Relaxed structures from a DFT study of one W atom on free-standing monolayer 1T-PtS2 with one S vacancy in the upper face

They can include metastable forms and reference structures, such as a clean host or a free molecule. Learned potentials proposed many of the starting structures, and made any amorphous part.

A slab (Pt16S31W, net moment 4 μB), relaxed in r2SCAN+rVV10:
48
Lattice="14.0943 0 0 -7.0471 12.206 0 0 0 16" pbc="T T F"
S 0.032 2.007 6.016
S 3.577 2.052 6.033
S 10.412 2.127 6.006
S 1.778 5.073 6.026
S 0.002 8.138 6.04
S 3.544 8.132 6.026
S 7.06 8.083 6.033
S -5.279 11.187 6.033
S 5.327 11.177 6.017
S 7.043 2.039 6.082
S -1.775 5.075 6.063
S 5.294 5.082 6.051
S 8.804 5.088 6.082
S -3.523 8.13 6.06
S -1.755 11.194 6.06
S 1.766 11.208 6.063
Pt 1.751 0.982 7.233
Pt 12.409 0.975 7.2
Pt 7.074 10.201 7.233
Pt 5.27 1.014 7.32
Pt 8.78 1.037 7.333
Pt 3.516 4.05 7.297
Pt 0.03 4.058 7.282
Pt 7.033 4.078 7.324
Pt 10.54 4.086 7.333
Pt -1.754 7.118 7.302
Pt 1.779 7.112 7.264
Pt 5.299 7.138 7.297
Pt 8.806 7.137 7.32
Pt -3.52 10.171 7.291
Pt 0.007 10.168 7.302
Pt 3.549 10.153 7.282
S -1.746 3.03 8.528
S 1.752 3 8.527
S 0.025 6.104 8.533
S 3.528 6.101 8.53
S -1.751 9.15 8.548
S 1.775 9.134 8.532
S -5.3 9.2 8.537
S 5.327 9.19 8.527
S -3.569 12.197 8.537
S 3.551 12.204 8.529
S 5.269 3.054 8.566
S 8.788 3.065 8.597
S -3.516 6.129 8.579
S 7.038 6.117 8.566
S -0.017 12.188 8.579
W 11.726 1.368 9.994

A slab (Pt16S31W, net moment 4 μB), relaxed in r2SCAN+rVV10:
48
Lattice="14.0943 0 0 -7.0471 12.206 0 0 0 16" pbc="T T F"
W -0.002 0.001 6.224
S -0.002 2.095 7.031
S -5.235 11.16 7.031
S 5.232 11.16 7.03
S 3.735 2.159 7.055
S 10.356 2.159 7.055
S 7.045 7.892 7.055
S 7.045 2.033 7.209
S -1.763 5.121 7.233
S 1.759 5.121 7.233
S 5.281 5.088 7.209
S 8.809 5.088 7.209
S -3.496 8.122 7.233
S 3.492 8.122 7.234
S -1.735 11.173 7.233
S 1.731 11.173 7.233
S -0.002 8.139 7.252
Pt 1.738 1.006 8.243
Pt 12.352 1.006 8.242
Pt 7.045 10.198 8.242
Pt 5.283 1.027 8.444
Pt 8.807 1.027 8.444
Pt 3.529 4.066 8.444
Pt 7.045 4.07 8.45
Pt 10.561 4.066 8.444
Pt 5.29 7.117 8.444
Pt 8.8 7.117 8.444
Pt -0.002 4.109 8.469
Pt -1.759 7.124 8.509
Pt 1.755 7.124 8.509
Pt -3.492 10.153 8.469
Pt -0.002 10.167 8.509
Pt 3.488 10.153 8.47
S 3.43 0.048 9.615
S 10.66 0.048 9.615
S 12.335 2.95 9.615
S 1.755 2.95 9.615
S 5.37 9.211 9.615
S 8.72 9.211 9.615
S 7.045 0.008 9.736
S 5.282 3.052 9.694
S 8.808 3.052 9.693
S 3.528 6.101 9.737
S 7.045 6.105 9.693
S 10.563 6.1 9.736
S -0.002 6.139 9.776
S -1.734 9.138 9.776
S 1.729 9.138 9.776

A slab (Pt16S31W), relaxed in r2SCAN+rVV10:
48
Lattice="14.0943 0 0 -7.0471 12.206 0 0 0 16" pbc="T T F"
Pt 12.225 1.751 6.361
S 0.366 2.2 6.701
S 10.094 2.271 6.705
S -1.779 5.084 7.038
S 5.323 11.078 7.009
S 3.572 2.013 7.116
S 1.806 5.11 7.079
S 5.287 5.056 7.13
S 8.799 5.101 7.149
S 7.057 8.039 7.113
S -3.538 8.127 7.131
S 0.005 8.134 7.106
S 3.531 8.111 7.121
S -5.309 11.152 7.09
S -1.769 11.184 7.14
S 1.774 11.165 7.086
S 7.028 1.976 7.173
Pt 0.025 4.062 8.231
Pt 1.647 0.955 8.283
Pt 8.836 1.005 8.305
Pt 10.55 4.041 8.285
Pt -1.76 7.103 8.34
Pt 3.551 10.151 8.323
Pt 7.05 10.201 8.326
W 12.88 0.716 8.435
Pt 5.261 0.989 8.417
Pt 3.509 4.031 8.364
Pt 7.04 4.043 8.377
Pt 1.77 7.109 8.357
Pt 5.293 7.107 8.381
Pt 8.807 7.108 8.4
Pt -3.542 10.161 8.362
Pt 0.011 10.16 8.359
S 12.411 2.894 9.432
S 10.81 0.019 9.487
S 1.703 3.002 9.54
S 5.271 3.034 9.639
S 8.842 3.019 9.579
S -0.015 6.044 9.563
S -3.479 6.054 9.616
S 3.516 6.077 9.613
S 7.044 6.072 9.635
S -1.76 9.139 9.608
S 1.776 9.153 9.607
S 5.31 9.17 9.595
S 8.78 9.184 9.619
S -3.661 12.199 9.601
S 0.068 12.179 9.633

A slab (Pt16S31W, net moment 2 μB), relaxed in r2SCAN+rVV10:
48
Lattice="14.0943 0 0 -7.0471 12.206 0 0 0 16" pbc="T T F"
Pt 12.571 2.041 6.043
S 10.314 2.299 6.357
S 0.599 2.264 6.621
S -1.73 5.073 6.987
S 3.657 2.057 7.13
S 8.729 5.103 7.124
S 7.013 8.034 7.126
S -3.547 8.102 7.135
S -5.299 11.139 7.083
S 1.812 5.126 7.162
S 5.302 5.093 7.205
S -0.001 8.12 7.209
S -1.762 11.15 7.231
S 5.198 11.293 7.235
S 7.113 1.93 7.328
S 3.509 8.196 7.279
S 1.699 11.186 7.378
W 11.376 1.119 8.026
Pt 1.814 0.967 8.187
Pt 0.053 4 8.214
Pt 10.544 4.015 8.184
Pt 3.541 4.045 8.413
Pt -1.789 7.051 8.364
Pt 8.778 7.113 8.401
Pt -3.562 10.124 8.393
Pt 7.046 10.271 8.363
Pt 5.256 0.976 8.485
Pt 7.048 4.048 8.451
Pt 1.755 7.094 8.462
Pt 5.288 7.147 8.469
Pt -0.058 10.115 8.529
Pt 3.5 10.183 8.555
Pt 8.774 0.924 8.734
S 12.325 2.799 9.332
S 1.716 2.95 9.534
S -0.059 5.981 9.614
S 10.562 5.966 9.552
S 8.735 9.177 9.599
S -3.656 12.161 9.625
S 5.278 3.034 9.703
S 8.877 3.088 9.65
S 3.524 6.076 9.705
S 7.042 6.098 9.681
S -1.846 9.052 9.691
S 5.355 9.218 9.699
S 1.726 9.096 9.778
S -0.229 12.084 9.873
S 3.485 12.163 9.957

A slab (Pt16S31W), relaxed in r2SCAN+rVV10:
48
Lattice="14.0943 0 0 -7.0471 12.206 0 0 0 16" pbc="T T F"
S 10.17 1.72 6.346
S 5.148 10.836 6.608
S 0.236 2.372 6.677
S -5.284 11.207 6.742
S 7.062 7.915 6.844
S 3.711 2.152 6.85
S 1.663 11.132 6.922
S 6.994 2.058 6.96
S 1.745 5.146 7.003
S 5.324 5.086 6.959
S -3.532 8.134 6.985
S -0.033 8.145 7.017
S 3.483 8.112 6.962
S -1.778 11.212 6.954
S 8.926 5.035 7.108
S -1.824 5.126 7.129
Pt 13.391 0.424 7.392
Pt 1.816 1.124 7.921
Pt 6.994 10.086 7.869
Pt 8.715 0.984 8.145
Pt -3.581 10.213 8.142
Pt 3.482 10.154 8.14
Pt 5.258 1.039 8.214
W 11.447 1.564 8.151
Pt 0.019 4.13 8.249
Pt 3.546 4.099 8.193
Pt 7.062 4.07 8.239
Pt 5.286 7.107 8.188
Pt 8.802 7.134 8.239
Pt -0.059 10.184 8.246
Pt 1.744 7.147 8.263
Pt -1.796 7.175 8.304
Pt 10.624 4.107 8.492
S 3.385 0.051 9.336
S 5.324 9.208 9.318
S 8.685 9.275 9.319
S 1.792 3.003 9.368
S 6.996 0.018 9.486
S 8.785 2.984 9.501
S 5.27 3.075 9.465
S 3.522 6.122 9.488
S 7.035 6.113 9.472
S -1.856 9.238 9.497
S 1.735 9.197 9.497
S 3.438 12.189 9.479
S -1.676 3.106 9.641
S -0.015 6.15 9.56
S -3.568 6.354 9.654

A slab (Pt16S31W), relaxed in r2SCAN+rVV10:
48
Lattice="14.0943 0 0 -7.0471 12.206 0 0 0 16" pbc="T T F"
S 5.33 11.134 6.577
S 10.425 2.069 6.728
S 7.035 8.079 6.734
S -0.085 2.027 6.775
S 3.503 2.079 6.761
S 6.986 2.065 6.794
S -1.809 5.094 6.786
S 1.715 5.122 6.79
S 5.234 5.11 6.783
S 8.767 5.099 6.795
S -3.552 8.146 6.792
S -0.033 8.17 6.785
S 3.498 8.226 6.793
S -5.295 11.201 6.758
S -1.792 11.208 6.798
S 1.716 11.245 6.783
W 12.162 0.835 7.924
Pt 7.053 10.141 7.938
Pt 1.714 1.028 7.979
Pt 5.221 1.041 8.041
Pt -0.052 4.066 8.019
Pt 3.468 4.091 8.037
Pt 6.993 4.098 8.037
Pt 10.528 4.071 8.037
Pt -1.791 7.132 8.034
Pt 8.782 7.133 8.043
Pt 1.737 7.166 8.029
Pt 5.251 7.158 8.021
Pt -3.552 10.187 8.03
Pt -0.03 10.202 8.042
Pt 3.528 10.279 8.009
Pt 8.726 1.054 8.064
S 5.294 9.227 9.238
S 3.45 0.014 9.273
S 6.97 0.022 9.306
S 1.697 3.036 9.259
S 12.302 3.007 9.255
S 5.225 3.077 9.285
S 8.749 3.091 9.3
S -0.018 6.115 9.265
S 3.488 6.14 9.279
S 6.997 6.133 9.277
S 10.546 6.117 9.291
S -1.787 9.169 9.289
S 1.79 9.227 9.252
S 8.775 9.185 9.273
Pt 13.957 0.019 9.423
S 10.456 0.06 9.406

A slab (Pt16S31W), relaxed in r2SCAN+rVV10:
48
Lattice="14.0943 0 0 -7.0471 12.206 0 0 0 16" pbc="T T F"
S -0.088 2.074 6.428
S -5.296 11.095 6.424
S 3.575 2.066 6.464
S 10.472 2.058 6.502
S -1.798 5.042 6.514
S 7.016 8.042 6.5
S -3.581 8.131 6.513
S -0.014 8.132 6.544
S 3.493 8.12 6.545
S 1.729 11.175 6.546
S 5.263 11.179 6.489
S 6.99 2.017 6.582
S 5.24 5.048 6.582
S 1.736 5.091 6.578
S 8.758 5.058 6.551
S -1.772 11.168 6.578
W 1.723 0.995 7.25
Pt 12.335 0.968 7.689
Pt 7.004 10.203 7.687
Pt 8.799 1.002 7.798
Pt 7.009 4.049 7.828
Pt 10.543 4.035 7.792
Pt -0.044 4.083 7.806
Pt -1.801 7.1 7.754
Pt 1.736 7.125 7.815
Pt 5.265 7.123 7.797
Pt 8.764 7.116 7.791
Pt -3.536 10.13 7.805
Pt -0.011 10.151 7.815
Pt 3.507 10.164 7.765
Pt 5.262 0.964 7.866
Pt 3.463 4.078 7.866
S 12.316 2.978 9.01
S -0.063 6.115 9.035
S 10.545 6.091 9.021
S -1.786 9.098 9.035
S 5.298 9.198 8.991
S 8.735 9.181 9.008
S 3.565 12.198 8.992
S 5.237 3.026 9.092
S 8.789 3.033 9.055
S 3.513 6.131 9.066
S 7.019 6.099 9.055
S 1.757 9.154 9.058
S 0.017 12.187 9.066
S 1.643 3.449 9.371
S -3.242 11.908 9.369
Pt 2.176 1.259 9.576

A slab (Pt16S31W), relaxed in r2SCAN+rVV10:
48
Lattice="14.0943 0 0 -7.0471 12.206 0 0 0 16" pbc="T T F"
S 3.632 2.127 6.691
S 10.406 2.128 6.691
S 7.021 7.989 6.696
S 7.02 2.041 6.792
S -0.026 2.051 6.776
S -1.792 5.104 6.793
S 1.739 5.104 6.793
S 5.254 5.101 6.792
S 8.787 5.102 6.792
S -3.55 8.148 6.796
S 3.497 8.147 6.796
S -0.026 8.152 6.788
S -5.318 11.201 6.79
S -1.787 11.203 6.794
S 1.733 11.203 6.794
S 5.265 11.2 6.788
Pt 5.269 1.034 8.039
Pt 8.772 1.035 8.04
Pt 1.774 1.056 7.999
Pt 12.266 1.058 7.995
Pt -0.027 4.089 8.033
Pt 3.506 4.09 8.039
Pt 7.02 4.081 8.026
Pt 10.534 4.09 8.039
Pt -1.787 7.135 8.043
Pt 1.735 7.135 8.043
Pt 5.256 7.119 8.041
Pt 8.785 7.119 8.042
Pt 7.021 10.132 8.011
Pt -3.547 10.183 8.037
Pt -0.027 10.185 8.042
Pt 3.494 10.183 8.036
S 3.489 0.018 9.28
S 7.02 0.004 9.305
S 10.552 0.019 9.279
W 14.065 0.024 9.299
S 1.735 3.06 9.28
S 5.263 3.068 9.282
S 8.777 3.068 9.283
S 12.306 3.059 9.279
S -0.027 6.113 9.287
S 3.486 6.121 9.308
S 7.021 6.107 9.284
S 10.555 6.122 9.309
S -1.79 9.17 9.288
S 1.738 9.171 9.288
S 5.261 9.166 9.284
S 8.779 9.166 9.285

A slab (Pt16S31W), relaxed in r2SCAN+rVV10:
48
Lattice="14.0943 0 0 -7.0471 12.206 0 0 0 16" pbc="T T F"
S 6.955 7.98 6.607
S 3.553 2.02 6.748
S -5.226 11.142 6.697
S 5.285 11.134 6.739
S -0.004 1.983 6.758
S 7.053 2.011 6.777
S 10.534 2.043 6.765
S 1.739 5.035 6.788
S 5.255 5.022 6.771
S -1.783 5.059 6.787
S 8.791 5.104 6.8
S -3.536 8.124 6.782
S -0.019 8.094 6.792
S 3.485 8.084 6.772
S -1.751 11.16 6.774
S 1.765 11.159 6.775
W 7.146 9.953 7.929
Pt 1.767 0.976 7.962
Pt 5.285 0.988 8.021
Pt 8.817 0.985 8.03
Pt 12.323 0.964 7.96
Pt -0.022 4.017 8.02
Pt 3.497 4.015 8.036
Pt 7.035 4.043 8.024
Pt 10.551 4.054 8.042
Pt -1.783 7.092 8.039
Pt 1.738 7.073 8.035
Pt 5.243 7.056 8.006
Pt 8.76 7.156 8.027
Pt 0.006 10.139 8.027
Pt 3.527 10.123 8.015
Pt -3.499 10.152 8.035
S 12.317 2.976 9.249
S 1.725 2.982 9.268
S 5.282 3.016 9.271
S 8.795 3.025 9.283
S 3.489 6.047 9.287
S -0.026 6.053 9.285
S 7.018 6.085 9.271
S 10.505 6.116 9.265
S -1.748 9.127 9.29
S 1.761 9.115 9.274
S 5.257 9.081 9.295
S -3.545 12.192 9.254
S 0.006 12.174 9.271
S 3.555 12.161 9.252
S -5.218 9.179 9.393
Pt 7.045 11.975 9.364
